Relaxed structures: GeI2 on PtSTe

In the stack, the two sheets are strained by up to about 3% to share a cell.

The stack (Ge3I6Pt4S4Te4), relaxed in r2SCAN+rVV10:
21
Lattice="7.4172 0 0 -3.7086 6.4235 0 0 0 24.0239" pbc="T T F"
S -0.002 2.141 6.974
S 3.709 2.142 6.974
S 1.855 5.35 6.974
S -1.853 5.356 6.973
Pt -1.855 3.215 8.206
Pt 1.853 3.209 8.208
Pt 0.002 6.422 8.205
Pt 3.708 6.423 8.204
Te 1.856 1.064 9.68
Te 5.565 1.078 9.675
Te 0.002 4.283 9.689
Te 3.702 4.281 9.684
I 5.25 0.158 13.549
I 1.544 2.323 13.542
I -2.155 4.452 13.537
Ge 0.304 0.168 15.284
Ge 4.022 2.316 15.284
Ge 0.312 4.45 15.274
I 2.78 0.174 17.003
I -0.928 2.307 17.004
I 2.786 4.453 17.004
